Relaxed structures from a DFT study of gaseous GeF2(NH2)2; name: diaminodifluorogermane

They can include metastable forms and fragments. An ion may have rearranged or come apart. Learned potentials proposed many of the starting structures.

The neutral form of GeF2(NH2)2 (2 F, 1 Ge, 4 H and 2 N atoms, singlet), relaxed in ωB97X-D3(BJ):
9
pbc="F F F"
Ge -0.002 0.396 -0.245
F 1.272 1.086 -1.193
F -1.285 1.542 -0.431
N 0.677 0.237 1.408
H 1.251 1.003 1.729
H 0.039 -0.066 2.129
N -0.673 -1.158 -0.839
H -1.251 -1.106 -1.665
H -0.029 -1.934 -0.894

The cation of GeF2(NH2)2 (2 F, 1 Ge, 4 H and 2 N atoms, charge +1, doublet), relaxed in ωB97X-D3(BJ):
9
pbc="F F F"
Ge -0.144 0.646 -0.084
F 0.88 1.542 -1.089
F -1.779 1.061 -0.194
N 0.469 0.182 1.49
H -0.16 0.114 2.278
H 1.425 0.39 1.744
N -0.22 -0.991 -1.183
H -1.043 -1.599 -1.234
H 0.572 -1.345 -1.729

The anion of GeF2(NH2)2 (2 F, 1 Ge, 4 H and 2 N atoms, charge -1, doublet), relaxed in ωB97X-D3(BJ):
9
pbc="F F F"
Ge 0.006 0.597 -0.468
F 1.81 0.324 -0.976
F -1.779 1.074 -0.051
N 0.433 0.401 1.355
H 1.399 0.657 1.516
H -0.167 0.988 1.921
N -0.537 -1 -1.274
H 0.204 -1.688 -1.208
H -1.368 -1.353 -0.815
